Relaxed structures from a DFT study of a Si dangling bond (backed by two N and one O) near the interface of Si2N2O on Si(001)

They can include metastable forms and reference structures, such as a clean host or a free molecule. Learned potentials proposed many of the starting structures, and made any amorphous part.

A periodic cell (H7N50O25Si161, charge +1), relaxed in r2SCAN:
243
Lattice="11.5491 0 0 0 11.5491 0 -0.0578 0.2343 28.0609" pbc="T T T"
O 7.262 7.503 0.076
N 11.288 0.229 0.236
N 3.48 3.399 0.345
Si 9.485 3.937 0.706
Si 6.517 11.532 0.684
Si 5.771 7.76 0.761
Si 1.363 0.374 0.931
Si 5.081 3.763 0.91
Si 1.306 7.831 0.897
Si 9.66 0.121 1.038
Si 10.422 7.849 0.989
Si 2.052 4.076 1.134
Si 5.785 1.87 2.098
Si 5.495 5.813 2.108
Si 9.576 5.904 2.061
Si 5.921 9.699 2.097
Si 1.867 9.847 2.053
Si 9.497 2.106 2.26
Si 1.873 6.035 2.347
Si 9.71 9.694 2.28
Si 1.643 2.143 2.42
Si 7.573 5.874 3.392
Si 3.865 9.794 3.385
Si 3.782 1.959 3.482
Si 7.59 2.033 3.59
Si 11.428 5.814 3.585
Si 7.737 9.643 3.579
Si 0.058 9.778 3.626
Si 11.332 2.083 3.748
Si 3.78 5.974 3.669
Si 3.798 0.085 4.883
Si 7.664 0.069 4.905
Si 3.804 3.926 4.856
Si 7.621 3.996 4.867
Si 7.644 7.726 4.908
Si 11.503 7.794 4.918
Si 3.837 7.928 4.913
Si 11.484 0.111 5.013
Si 11.443 3.992 5.045
Si 5.71 3.974 6.242
Si 1.898 0.102 6.295
Si 5.728 0.093 6.253
Si 9.547 0.077 6.329
Si 1.9 3.93 6.263
Si 9.498 3.98 6.317
Si 1.897 7.811 6.271
Si 5.737 7.825 6.3
Si 9.571 7.775 6.292
Si 1.899 2.029 7.645
Si 5.737 2.042 7.601
Si 9.551 2.033 7.65
Si 1.918 5.854 7.613
Si 5.71 5.868 7.64
Si 9.561 5.868 7.688
Si 1.876 9.725 7.652
Si 9.552 9.703 7.678
Si 5.739 9.75 7.657
Si 3.826 2.046 8.987
Si 7.634 2.031 9.007
Si 11.504 2.027 8.984
Si -0.012 5.822 8.98
Si 3.801 5.838 9.016
Si 7.628 5.855 9.027
Si 3.809 9.734 9.015
Si 7.636 9.742 9.049
Si 11.508 9.711 9.015
Si -0.011 7.742 10.322
Si 3.812 7.774 10.331
Si 3.823 0.146 10.358
Si 7.645 0.139 10.4
Si 11.515 0.116 10.354
Si -0.021 3.917 10.395
Si 3.803 3.921 10.416
Si 7.646 3.921 10.411
Si 7.629 7.784 10.357
Si 9.598 7.743 11.636
Si 9.601 0.118 11.72
Si 1.901 0.178 11.715
Si 5.708 7.738 11.708
Si 1.906 7.771 11.694
Si 5.715 0.14 11.766
Si 1.882 3.909 11.813
Si 5.721 3.892 11.791
Si 9.599 3.905 11.762
Si 9.616 9.669 12.947
Si 1.902 9.755 12.95
Si 5.692 9.689 12.985
Si 5.74 5.825 13.114
Si 1.92 5.879 13.115
Si 9.567 5.87 13.057
Si 9.649 1.988 13.174
Si 1.887 2.004 13.259
Si 5.716 2.017 13.253
Si 7.661 9.552 14.211
Si 3.772 9.702 14.336
Si -0.002 9.831 14.274
Si 11.49 5.995 14.384
Si 7.729 1.935 14.526
Si 3.851 5.801 14.516
Si 7.67 5.776 14.467
Si 3.791 1.99 14.709
Si 11.514 2.039 14.683
Si 7.657 11.37 15.613
Si 7.601 7.748 15.728
Si 3.783 7.807 15.721
Si -0.01 8.001 15.662
Si 0.008 4.185 15.834
Si 7.824 3.882 15.897
Si 3.805 11.443 15.909
Si 11.442 11.494 15.938
Si 3.831 3.998 16.099
Si 9.567 8.208 16.897
Si 5.845 10.683 16.915
Si 1.864 7.866 17.081
Si 5.657 8.159 17.067
Si 1.837 11.103 17.244
Si 9.378 11.105 17.169
Si 5.928 3.648 17.254
Si 9.745 4.398 17.304
Si 1.811 4.634 17.304
O 9.317 0.981 18.031
N 1.698 6.292 18.021
N 1.909 9.453 17.994
N 9.111 9.571 18.054
N 6.136 2.176 18.299
H 10.072 3.332 18.276
Si 9.77 6.552 18.438
O 5.333 7.229 18.433
O 1.496 3.497 18.476
N 1.947 0.645 18.601
N 6.367 4.665 18.653
Si 6.16 0.478 18.751
N 8.259 7.125 19.07
Si 1.764 2.198 19.383
Si 5.534 5.943 19.422
Si 8.889 1.414 19.517
Si 6.707 3.242 19.542
Si 8.305 8.817 19.458
N 11.018 7.002 19.644
N 4.841 11.183 19.647
Si 3.308 0.338 19.728
Si 1.117 6.523 19.663
Si 1.611 9.458 19.684
N 7.511 0.462 19.906
N 3.412 2.045 19.927
H 7.932 6.645 19.903
O 6.836 9.379 19.931
N 8.312 2.981 20.025
N 4.139 5.093 19.997
O 0.031 9.633 20.011
N 2.088 7.908 20.319
O 10.162 1.076 20.475
Si 4.161 3.378 20.666
Si 10.826 8.362 20.701
N 2.398 10.685 20.662
N 1.356 5.267 20.76
O 6.294 6.431 20.839
Si 5.54 9.991 20.751
N 0.869 2.421 20.925
O 5.754 3.095 20.873
N 9.207 8.722 20.943
Si 3.016 5.406 21.228
N 4.75 8.55 21.371
Si 7.526 0.306 21.615
Si 10.956 1.922 21.611
Si 8.534 3.198 21.738
Si 3.116 8.053 21.723
Si 1.352 3.857 21.769
O 10.152 3.333 21.899
N 3.075 3.824 21.881
N 6.05 11.116 22.017
Si 5.912 7.418 22.093
H 7.833 4.389 22.196
O -0.032 8.218 22.177
Si 2.548 10.697 22.321
N 8.741 10.918 22.325
N 8.124 1.71 22.542
N 3.056 6.54 22.474
Si 8.656 9.244 22.47
O 3.641 0.241 22.626
N 7.149 8.443 22.748
N 2.722 9.158 22.941
Si 5.154 0.362 23.21
N 10.968 1.125 23.19
Si 9.202 0.605 23.422
N 5.186 2.072 23.409
N 0.81 4.229 23.423
H 6.076 2.549 23.475
N 5.367 6.388 23.464
Si 11.012 8.06 23.707
H 6.81 8.708 23.673
O 1.479 10.973 23.674
O 7.931 6.031 23.865
N 10.507 6.472 23.896
N 9.668 9.087 23.923
N 2.236 2.093 24.006
Si 3.751 6.039 23.99
Si 0.93 0.99 24.12
Si 3.915 2.664 24.35
Si 11.319 5.095 24.395
Si 2.018 9.408 24.442
N 3.473 4.371 24.471
Si 6.506 5.934 24.605
Si 1.885 3.68 24.664
Si 9.197 5.917 24.82
N 0.756 8.33 24.811
N 5.362 11.383 24.808
N 8.515 11.533 24.91
N 9.888 4.338 25.007
H 5.417 10.414 25.08
O 6.523 4.427 25.201
N 3.163 7.027 25.312
Si 9.179 10.002 25.303
O 0.665 0.649 25.665
O 3.036 9.629 25.701
N 0.682 5.594 25.832
Si 1.463 7.081 25.844
O 6.412 7.067 25.774
N 4.135 2.116 26.004
Si 5.403 0.984 26.086
N 6.86 1.943 26.135
O 8.029 9.173 26.102
O 8.904 6.678 26.232
N 9.808 1.718 26.291
N 1.61 3.272 26.326
O 10.398 10.468 26.291
Si 8.255 0.975 26.369
Si 9.77 3.419 26.44
Si 10.954 0.446 26.628
Si 6.869 3.61 26.592
Si 7.667 7.681 26.6
Si 3.41 8.228 26.57
Si 2.923 2.476 27.167
Si 0.788 4.475 27.242
N 8.37 3.871 27.34
N 1.921 7.784 27.353
O 5.436 11.651 27.456
O 5.786 4.245 27.567
H 9.95 8.235 27.641
O 4.664 8.344 27.556
N 10.784 4.006 27.679
O 2.389 1.066 27.824
N 8.129 0.311 28.011

A periodic cell (H7N50O25Si161, net moment 1 μB), relaxed in r2SCAN:
243
Lattice="11.5491 0 0 0 11.5491 0 -0.0578 0.2343 28.0609" pbc="T T T"
O 7.296 7.503 0.088
N 11.32 0.215 0.184
N 3.493 3.358 0.339
Si 9.479 3.912 0.729
Si 6.538 11.514 0.685
Si 1.377 0.335 0.909
Si 5.091 3.722 0.924
Si 5.838 7.699 0.857
Si 9.692 0.102 1.004
Si 1.314 7.769 0.973
Si 10.443 7.811 1.005
Si 2.074 4.023 1.159
Si 5.803 1.835 2.105
Si 9.597 5.871 2.078
Si 5.942 9.686 2.109
Si 1.887 9.818 2.055
Si 5.543 5.749 2.156
Si 9.519 2.071 2.255
Si 9.732 9.681 2.265
Si 1.664 2.087 2.423
Si 1.894 5.974 2.387
Si 7.608 5.841 3.421
Si 3.886 9.769 3.388
Si 3.801 1.934 3.489
Si 7.613 2.004 3.589
Si 11.44 5.787 3.607
Si 7.766 9.632 3.579
Si 0.073 9.754 3.626
Si 11.349 2.05 3.746
Si 3.81 5.943 3.695
Si 7.682 0.048 4.915
Si 3.816 0.059 4.891
Si 3.82 3.894 4.875
Si 7.647 3.962 4.883
Si 7.663 7.713 4.916
Si 11.518 7.773 4.931
Si 3.856 7.909 4.925
Si 11.499 0.086 5.019
Si 11.459 3.956 5.054
Si 1.914 0.083 6.301
Si 5.745 0.072 6.261
Si 9.563 0.058 6.338
Si 1.913 3.91 6.275
Si 5.731 3.95 6.252
Si 9.519 3.951 6.332
Si 1.913 7.795 6.278
Si 5.756 7.811 6.308
Si 9.586 7.761 6.301
Si 5.75 2.02 7.609
Si 1.927 5.839 7.616
Si 5.727 5.851 7.64
Si 1.91 2.009 7.652
Si 9.567 2.009 7.663
Si 9.575 5.851 7.689
Si 1.892 9.709 7.656
Si 5.751 9.733 7.665
Si 9.563 9.686 7.682
Si 3.838 2.033 8.993
Si 7.647 2.014 9.015
Si 11.518 2.012 8.995
Si -0.001 5.812 8.985
Si 3.814 5.825 9.017
Si 7.641 5.84 9.029
Si 3.821 9.723 9.022
Si 11.52 9.699 9.018
Si 7.649 9.727 9.054
Si -0.002 7.733 10.326
Si 3.821 7.763 10.335
Si 3.831 0.134 10.365
Si 7.653 0.124 10.407
Si 11.526 0.102 10.361
Si -0.011 3.909 10.399
Si 3.811 3.911 10.418
Si 7.656 3.91 10.415
Si 7.639 7.771 10.362
Si 9.608 7.735 11.639
Si 9.609 0.11 11.722
Si 1.909 0.172 11.719
Si 5.716 7.729 11.71
Si 1.913 7.765 11.695
Si 5.723 0.133 11.769
Si 1.89 3.904 11.812
Si 5.729 3.885 11.79
Si 9.607 3.897 11.761
Si 9.622 9.662 12.948
Si 5.694 9.682 12.986
Si 1.906 9.75 12.951
Si 5.746 5.818 13.115
Si 1.923 5.875 13.113
Si 9.575 5.862 13.058
Si 9.655 1.984 13.171
Si 1.889 2.002 13.258
Si 5.72 2.013 13.25
Si 7.666 9.549 14.209
Si 3.772 9.703 14.341
Si 0.002 9.829 14.277
Si 11.496 5.988 14.388
Si 7.734 1.938 14.523
Si 3.852 5.801 14.512
Si 7.677 5.777 14.469
Si 3.792 1.99 14.706
Si 11.515 2.039 14.686
Si 7.663 11.374 15.6
Si 7.602 7.749 15.729
Si 3.784 7.806 15.719
Si -0.014 7.995 15.658
Si 0.005 4.179 15.842
Si 7.826 3.884 15.895
Si 3.804 11.451 15.91
Si 11.445 11.498 15.938
Si 3.816 4.001 16.087
Si 9.566 8.218 16.895
Si 5.849 10.69 16.897
Si 1.859 7.865 17.071
Si 5.656 8.174 17.06
Si 5.91 3.66 17.221
Si 1.835 11.112 17.249
Si 9.379 11.12 17.161
Si 9.741 4.409 17.311
Si 1.805 4.624 17.311
O 9.309 1 18.018
N 1.685 6.289 18.016
N 1.906 9.454 17.979
N 9.117 9.587 18.05
N 6.1 2.191 18.274
H 10.077 3.35 18.287
Si 9.764 6.571 18.444
O 5.325 7.254 18.434
O 1.505 3.49 18.493
N 1.933 0.638 18.628
N 6.343 4.683 18.622
Si 6.158 0.494 18.723
N 8.26 7.15 19.085
Si 1.742 2.193 19.418
Si 5.519 5.954 19.402
Si 8.869 1.45 19.496
Si 6.671 3.258 19.509
Si 8.315 8.845 19.459
N 11.014 7.032 19.644
N 4.854 11.203 19.614
Si 3.311 0.325 19.737
Si 1.102 6.534 19.651
Si 1.635 9.466 19.672
N 7.501 0.485 19.884
H 7.926 6.671 19.916
O 6.844 9.398 19.934
N 3.384 2.033 19.979
N 8.271 3.012 19.987
N 4.12 5.1 19.967
O 0.062 9.653 20.029
N 2.095 7.906 20.293
O 10.137 1.147 20.467
Si 4.14 3.386 20.668
Si 10.84 8.389 20.712
Si 5.538 10.02 20.733
N 2.488 10.622 20.654
N 1.337 5.285 20.757
O 6.275 6.433 20.829
O 5.735 3.115 20.853
N 9.226 8.774 20.94
N 0.835 2.458 20.954
Si 2.999 5.435 21.187
N 4.763 8.572 21.361
Si 7.502 0.343 21.597
Si 10.88 2.027 21.613
Si 8.466 3.254 21.699
Si 3.126 8.099 21.677
O 10.081 3.455 21.83
Si 1.347 3.887 21.785
N 3.071 3.871 21.884
N 6.034 11.138 21.996
H 7.739 4.434 22.144
Si 5.922 7.439 22.075
O -0.023 8.199 22.186
Si 2.448 10.728 22.337
N 8.72 10.972 22.33
N 3.071 6.573 22.431
N 8.062 1.765 22.51
Si 8.667 9.292 22.465
N 7.166 8.454 22.738
O 3.618 11.722 22.723
N 2.697 9.171 22.943
O 1.166 11.221 23.144
Si 5.139 0.346 23.215
N 10.816 1.342 23.225
Si 9.155 0.691 23.416
N 5.147 2.066 23.382
H 6.037 2.546 23.441
N 0.806 4.275 23.434
N 5.366 6.398 23.459
Si 11.035 8.088 23.724
H 6.845 8.682 23.679
Si 3.752 5.999 23.912
O 7.922 6.051 23.873
N 10.504 6.501 23.941
N 9.683 9.119 23.912
Si 0.854 1.025 23.978
N 2.202 2.136 23.979
Si 3.874 2.64 24.329
Si 11.298 5.104 24.41
N 3.461 4.392 24.498
Si 2.408 8.752 24.507
Si 6.5 5.949 24.614
Si 1.862 3.688 24.684
Si 9.185 5.933 24.833
N 0.792 8.263 24.838
N 5.419 11.387 24.808
N 8.507 11.563 24.903
N 9.87 4.352 25.019
H 5.487 10.42 25.085
O 6.518 4.449 25.216
N 3.088 7.162 25.169
Si 9.172 10.03 25.285
O 0.647 0.593 25.527
O 6.394 7.093 25.776
O 3.172 9.531 25.76
N 0.678 5.536 25.875
Si 1.365 7.042 25.932
N 4.13 2.098 25.979
Si 5.42 0.985 26.081
N 6.867 1.956 26.139
O 8.02 9.184 26.079
O 8.883 6.685 26.244
N 9.823 1.722 26.293
N 1.606 3.236 26.338
O 10.377 10.468 26.292
Si 8.267 0.985 26.37
Si 9.765 3.417 26.448
Si 10.988 0.439 26.567
Si 6.869 3.618 26.602
Si 7.658 7.702 26.602
Si 3.437 8.184 26.702
Si 2.931 2.44 27.159
Si 0.787 4.412 27.287
N 8.368 3.871 27.351
N 1.956 7.669 27.414
O 5.451 11.657 27.456
O 5.779 4.244 27.575
H 10.004 8.193 27.644
N 10.775 3.985 27.697
O 4.684 8.203 27.665
O 2.404 1.022 27.801
N 8.143 0.301 28

A periodic cell (H7N50O25Si161, charge +1), relaxed in r2SCAN:
243
Lattice="11.5491 0 0 0 11.5491 0 -0.0578 0.2343 28.0609" pbc="T T T"
O 7.3 7.5 0.089
N 11.325 0.213 0.186
N 3.499 3.36 0.35
Si 9.485 3.909 0.723
Si 6.539 11.512 0.675
Si 5.842 7.698 0.848
Si 1.383 0.336 0.905
Si 5.099 3.726 0.92
Si 9.697 0.1 0.998
Si 1.324 7.769 0.97
Si 10.444 7.811 1.003
Si 2.074 4.023 1.156
Si 5.811 1.835 2.103
Si 9.598 5.869 2.081
Si 5.951 9.682 2.109
Si 1.894 9.818 2.056
Si 5.542 5.753 2.157
Si 9.521 2.067 2.256
Si 9.74 9.681 2.263
Si 1.667 2.086 2.425
Si 1.899 5.971 2.389
Si 7.61 5.837 3.429
Si 3.891 9.768 3.393
Si 3.806 1.926 3.488
Si 7.617 2.001 3.593
Si 11.445 5.778 3.608
Si 7.773 9.626 3.58
Si 0.079 9.753 3.625
Si 11.352 2.051 3.75
Si 3.813 5.941 3.698
Si 7.689 0.044 4.914
Si 3.821 0.058 4.892
Si 3.826 3.889 4.871
Si 7.652 3.956 4.886
Si 7.669 7.71 4.915
Si 11.523 7.771 4.924
Si 3.858 7.905 4.924
Si 11.503 0.083 5.018
Si 11.463 3.953 5.058
Si 1.918 0.079 6.299
Si 5.751 0.068 6.26
Si 9.569 0.054 6.337
Si 1.92 3.903 6.272
Si 5.735 3.945 6.252
Si 9.523 3.948 6.334
Si 1.915 7.791 6.276
Si 5.761 7.807 6.306
Si 9.592 7.755 6.3
Si 5.756 2.017 7.61
Si 1.935 5.833 7.615
Si 5.73 5.846 7.641
Si 1.916 2.005 7.653
Si 9.57 2.005 7.664
Si 9.579 5.847 7.692
Si 1.893 9.705 7.658
Si 5.757 9.729 7.666
Si 9.569 9.682 7.686
Si 3.842 2.028 8.993
Si 7.651 2.011 9.015
Si 11.522 2.008 8.993
Si 0.006 5.805 8.983
Si 3.819 5.822 9.017
Si 7.645 5.838 9.031
Si 3.825 9.718 9.021
Si 11.524 9.695 9.02
Si 7.653 9.724 9.057
Si 0.003 7.726 10.322
Si 3.825 7.758 10.334
Si -0.02 0.099 10.359
Si 3.836 0.13 10.364
Si 7.658 0.122 10.407
Si -0.007 3.903 10.397
Si 3.817 3.907 10.417
Si 7.66 3.906 10.414
Si 7.642 7.768 10.362
Si 9.613 7.73 11.637
Si 9.614 0.107 11.723
Si 1.912 0.167 11.719
Si 5.72 7.728 11.712
Si 1.918 7.76 11.694
Si 5.726 0.129 11.771
Si 1.894 3.9 11.813
Si 5.734 3.883 11.792
Si 9.612 3.895 11.762
Si 9.628 9.658 12.947
Si 1.91 9.745 12.951
Si 5.698 9.679 12.988
Si 5.749 5.816 13.116
Si 1.926 5.871 13.114
Si 9.578 5.86 13.057
Si 9.659 1.98 13.172
Si 1.893 1.997 13.258
Si 5.724 2.01 13.253
Si 7.671 9.545 14.206
Si 3.775 9.7 14.34
Si 0.006 9.827 14.276
Si 11.498 5.987 14.386
Si 7.738 1.934 14.522
Si 3.855 5.799 14.511
Si 7.681 5.774 14.467
Si -0.03 2.037 14.683
Si 3.795 1.986 14.705
Si 7.668 11.368 15.599
Si 7.606 7.747 15.728
Si 3.786 7.803 15.718
Si -0.01 7.995 15.658
Si 0.006 4.18 15.841
Si 7.829 3.881 15.895
Si 3.807 11.446 15.91
Si 11.448 11.496 15.937
Si 3.819 3.998 16.087
Si 9.569 8.215 16.896
Si 5.854 10.688 16.897
Si 1.862 7.864 17.073
Si 5.66 8.17 17.059
Si 5.913 3.66 17.224
Si 9.383 11.118 17.163
Si 9.744 4.406 17.313
Si 1.805 4.622 17.313
Si 1.838 11.11 17.251
O 9.313 0.998 18.016
N 1.688 6.287 18.013
N 1.908 9.452 17.976
N 9.121 9.584 18.047
N 6.104 2.19 18.271
H 10.083 3.343 18.283
Si 9.766 6.568 18.445
O 5.328 7.252 18.43
O 1.504 3.486 18.489
N 1.936 0.637 18.625
N 6.346 4.682 18.62
Si 6.162 0.494 18.725
N 8.262 7.148 19.082
Si 1.744 2.191 19.418
Si 5.521 5.954 19.403
Si 8.874 1.449 19.496
Si 6.676 3.258 19.509
Si 8.317 8.843 19.459
N 11.017 7.03 19.641
N 4.857 11.202 19.611
Si 3.314 0.324 19.736
Si 1.105 6.532 19.652
Si 1.637 9.465 19.671
N 7.506 0.484 19.883
H 7.927 6.669 19.912
O 6.846 9.398 19.927
N 3.387 2.033 19.975
N 8.276 3.011 19.984
N 4.123 5.099 19.965
O 0.064 9.651 20.025
N 2.098 7.904 20.291
O 10.141 1.145 20.466
Si 4.143 3.385 20.666
Si 10.843 8.387 20.71
Si 5.541 10.018 20.731
N 2.49 10.622 20.652
N 1.341 5.283 20.755
O 6.278 6.432 20.828
O 5.738 3.113 20.851
N 9.228 8.773 20.939
N 0.839 2.455 20.954
Si 3.003 5.433 21.187
N 4.766 8.571 21.358
Si 7.507 0.342 21.596
Si 10.884 2.026 21.612
Si 8.471 3.254 21.698
Si 3.13 8.098 21.675
O 10.086 3.454 21.829
Si 1.35 3.885 21.784
N 3.075 3.869 21.884
N 6.037 11.138 21.993
H 7.744 4.435 22.142
Si 5.926 7.438 22.073
O -0.021 8.197 22.184
Si 2.451 10.728 22.336
N 8.723 10.97 22.33
N 3.073 6.573 22.431
N 8.067 1.764 22.509
Si 8.669 9.291 22.464
N 7.167 8.456 22.736
O 3.622 11.721 22.722
N 2.701 9.17 22.941
O 1.17 11.217 23.148
Si 5.142 0.345 23.212
N 10.821 1.34 23.225
Si 9.16 0.69 23.414
N 5.154 2.065 23.385
H 6.043 2.547 23.431
N 0.81 4.273 23.435
N 5.369 6.399 23.459
Si 11.038 8.087 23.722
H 6.834 8.704 23.667
Si 3.755 5.998 23.91
O 7.926 6.054 23.874
N 10.508 6.5 23.941
N 9.686 9.117 23.913
Si 0.859 1.024 23.978
N 2.208 2.134 23.982
Si 3.88 2.642 24.327
Si 11.301 5.102 24.408
N 3.466 4.393 24.498
Si 2.41 8.754 24.505
Si 6.503 5.95 24.613
Si 1.869 3.686 24.681
Si 9.188 5.934 24.833
N 0.794 8.265 24.837
N 5.421 11.386 24.807
N 8.512 11.562 24.904
N 9.873 4.351 25.022
H 5.48 10.418 25.086
O 6.525 4.449 25.217
N 3.089 7.162 25.171
Si 9.177 10.028 25.284
O 0.653 0.596 25.529
O 6.395 7.091 25.779
O 3.173 9.53 25.761
N 0.676 5.539 25.878
Si 1.365 7.044 25.929
N 4.137 2.103 25.982
Si 5.423 0.985 26.076
N 6.871 1.956 26.145
O 8.026 9.184 26.085
O 8.887 6.683 26.247
N 9.826 1.72 26.301
N 1.616 3.24 26.34
O 10.38 10.466 26.296
Si 8.27 0.982 26.369
Si 9.769 3.416 26.448
Si 10.992 0.436 26.564
Si 6.874 3.618 26.6
Si 7.662 7.7 26.6
Si 3.438 8.182 26.697
Si 2.939 2.443 27.159
Si 0.79 4.414 27.282
N 8.373 3.869 27.355
N 1.956 7.67 27.414
O 5.449 11.655 27.453
O 5.789 4.251 27.577
H 10.017 8.184 27.64
N 10.782 3.982 27.7
O 4.681 8.201 27.67
O 2.414 1.027 27.807
N 8.144 0.299 28.004

A periodic cell (H7N50O25Si161, charge -1), relaxed in r2SCAN:
243
Lattice="11.5491 0 0 0 11.5491 0 -0.0578 0.2343 28.0609" pbc="T T T"
O 7.282 7.456 0.083
N 11.3 0.221 0.222
N 3.486 3.393 0.366
Si 9.498 3.929 0.692
Si 6.525 11.504 0.69
Si 5.789 7.719 0.753
Si 1.364 0.375 0.915
Si 5.084 3.746 0.918
Si 1.335 7.829 0.875
Si 9.681 0.112 1.017
Si 10.448 7.841 0.989
Si 2.05 4.077 1.123
Si 1.877 9.844 2.046
Si 5.79 1.849 2.102
Si 5.513 5.792 2.122
Si 9.596 5.894 2.058
Si 5.933 9.666 2.095
Si 9.509 2.095 2.251
Si 1.887 6.035 2.342
Si 9.73 9.689 2.274
Si 1.649 2.142 2.411
Si 7.593 5.859 3.395
Si 3.876 9.779 3.38
Si 3.785 1.946 3.479
Si 7.603 2.019 3.584
Si 11.445 5.808 3.583
Si 7.754 9.63 3.571
Si 0.075 9.769 3.623
Si 11.341 2.074 3.744
Si 3.789 5.961 3.671
Si 3.809 0.072 4.879
Si 7.677 0.056 4.901
Si 3.813 3.912 4.855
Si 7.637 3.981 4.867
Si 7.66 7.716 4.907
Si 11.516 7.786 4.918
Si 3.847 7.916 4.913
Si 11.496 0.102 5.01
Si 11.457 3.982 5.041
Si 5.739 0.081 6.25
Si 5.723 3.963 6.238
Si 1.911 0.091 6.293
Si 9.559 0.066 6.327
Si 1.911 3.92 6.263
Si 9.514 3.969 6.317
Si 1.909 7.802 6.273
Si 5.75 7.816 6.297
Si 9.585 7.766 6.293
Si 1.911 2.019 7.644
Si 5.748 2.031 7.598
Si 9.564 2.022 7.649
Si 1.93 5.844 7.613
Si 5.722 5.858 7.636
Si 9.574 5.858 7.688
Si 1.887 9.716 7.654
Si 5.751 9.741 7.657
Si 9.564 9.694 7.68
Si 3.837 2.038 8.988
Si 7.645 2.021 9.004
Si 11.516 2.017 8.985
Si 0.001 5.813 8.981
Si 3.814 5.83 9.017
Si 7.638 5.846 9.025
Si 3.821 9.727 9.018
Si 11.52 9.703 9.019
Si 7.647 9.734 9.051
Si 0.003 7.732 10.324
Si 3.824 7.767 10.335
Si 3.833 0.14 10.362
Si 7.654 0.133 10.401
Si 11.526 0.109 10.359
Si -0.009 3.909 10.397
Si 3.814 3.914 10.417
Si 7.655 3.911 10.408
Si 7.639 7.775 10.356
Si 9.61 7.733 11.634
Si 9.609 0.114 11.723
Si 1.912 0.172 11.722
Si 5.722 7.734 11.713
Si 1.919 7.762 11.699
Si 5.725 0.137 11.771
Si 1.893 3.901 11.817
Si 5.733 3.885 11.792
Si 9.606 3.896 11.757
Si 9.626 9.661 12.943
Si 1.914 9.748 12.956
Si 5.706 9.686 12.989
Si 5.75 5.818 13.116
Si 1.931 5.87 13.122
Si 9.573 5.859 13.053
Si 9.656 1.986 13.177
Si 1.899 2 13.269
Si 5.725 2.014 13.26
Si 7.678 9.558 14.215
Si 3.786 9.695 14.341
Si 0.002 9.82 14.273
Si 11.492 5.977 14.381
Si 7.739 1.944 14.535
Si 3.866 5.787 14.523
Si 7.679 5.779 14.47
Si -0.03 2.034 14.687
Si 3.803 1.986 14.723
Si -0.029 7.982 15.65
Si 7.68 11.378 15.616
Si 3.786 7.795 15.719
Si 7.599 7.753 15.73
Si 0.016 4.178 15.846
Si 7.833 3.895 15.909
Si 3.82 11.434 15.915
Si 11.445 11.485 15.932
Si 3.846 3.993 16.122
Si 9.557 8.215 16.905
Si 5.871 10.694 16.92
Si 1.847 7.84 17.056
Si 5.656 8.164 17.074
Si 1.836 11.095 17.237
Si 9.392 11.116 17.194
Si 5.952 3.655 17.287
Si 9.751 4.415 17.315
Si 1.815 4.627 17.329
N 1.891 9.42 17.929
N 1.684 6.287 18.014
O 9.371 0.983 18.061
N 9.105 9.578 18.053
N 6.186 2.185 18.303
H 10.064 3.34 18.276
O 5.331 7.226 18.422
O 1.502 3.494 18.486
Si 9.77 6.572 18.456
N 1.963 0.668 18.56
N 6.371 4.675 18.68
Si 6.239 0.488 18.76
N 8.256 7.14 19.076
Si 1.746 2.194 19.424
Si 5.52 5.956 19.447
Si 8.289 8.833 19.483
Si 3.372 0.342 19.639
Si 8.948 1.401 19.567
Si 6.732 3.246 19.572
N 11.019 7.031 19.629
Si 1.674 9.415 19.636
N 4.927 11.235 19.613
Si 1.115 6.534 19.679
N 7.572 0.437 19.911
N 3.411 2.047 19.925
H 7.914 6.659 19.904
O 6.8 9.353 19.933
N 8.335 2.969 20.046
N 4.121 5.12 20.008
O 0.1 9.636 20.008
N 2.106 7.88 20.314
O 10.197 1.04 20.528
N 2.622 10.564 20.464
Si 4.143 3.396 20.672
Si 10.843 8.396 20.704
N 1.335 5.294 20.782
O 6.271 6.478 20.844
Si 5.515 10.005 20.774
N 0.822 2.467 20.911
O 5.743 3.11 20.871
N 9.219 8.768 20.937
Si 2.996 5.455 21.254
N 4.702 8.59 21.469
Si 7.537 0.297 21.635
Si 10.992 1.835 21.73
Si 8.564 3.175 21.771
Si 1.326 3.867 21.773
Si 3.027 8.14 21.824
O 10.17 3.284 21.936
N 3.054 3.852 21.868
N 6.065 11.11 22.012
Si 5.875 7.435 22.127
Si 2.442 10.81 22.115
H 7.865 4.383 22.195
O 11.488 8.174 22.172
N 8.726 10.916 22.376
O 1.159 11.709 22.385
N 3.026 6.581 22.522
Si 8.664 9.245 22.492
N 8.082 1.705 22.555
O 3.678 11.679 22.612
N 7.146 8.442 22.753
N 2.447 9.32 22.904
Si 5.144 0.311 23.222
N 10.832 1.163 23.358
N 5.213 2.021 23.421
H 6.106 2.495 23.435
N 0.816 4.191 23.446
Si 9.182 0.626 23.473
N 5.356 6.358 23.471
H 6.77 8.805 23.63
Si 11.053 8.053 23.732
O 7.941 6.018 23.87
N 10.532 6.455 23.901
N 9.678 9.066 23.937
Si 1.032 0.642 24.025
N 2.302 1.984 24.032
Si 3.734 5.989 24.017
Si 3.927 2.601 24.348
N 3.471 4.307 24.447
Si 11.349 5.084 24.426
Si 1.894 9.717 24.519
Si 1.893 3.535 24.626
Si 6.512 5.927 24.603
Si 9.218 5.905 24.814
N 0.783 8.335 24.829
N 5.343 11.348 24.835
N 9.9 4.326 25.017
N 8.482 11.507 24.951
H 5.068 10.423 25.138
O 6.532 4.426 25.222
Si 9.202 9.996 25.311
N 3.182 6.928 25.369
O 0.668 0.779 25.654
O 3.136 9.559 25.682
Si 1.467 7.099 25.828
O 6.431 7.071 25.767
N 0.641 5.63 25.881
N 4.173 2.123 26.041
Si 5.407 0.963 26.096
N 6.864 1.926 26.168
O 8.917 6.652 26.237
O 8.088 9.156 26.159
N 9.78 1.708 26.349
N 1.633 3.29 26.331
O 10.432 10.483 26.278
Si 8.251 0.946 26.388
Si 9.774 3.404 26.44
Si 3.44 8.187 26.543
Si 10.987 0.471 26.586
Si 6.873 3.598 26.601
Si 7.691 7.662 26.599
Si 2.934 2.479 27.157
Si 0.794 4.486 27.222
N 8.376 3.872 27.351
N 1.939 7.792 27.356
O 5.439 11.631 27.477
O 5.806 4.244 27.594
H 9.966 8.221 27.647
O 4.676 8.279 27.579
N 10.798 3.986 27.686
O 2.411 1.071 27.842
N 8.127 0.279 28.04
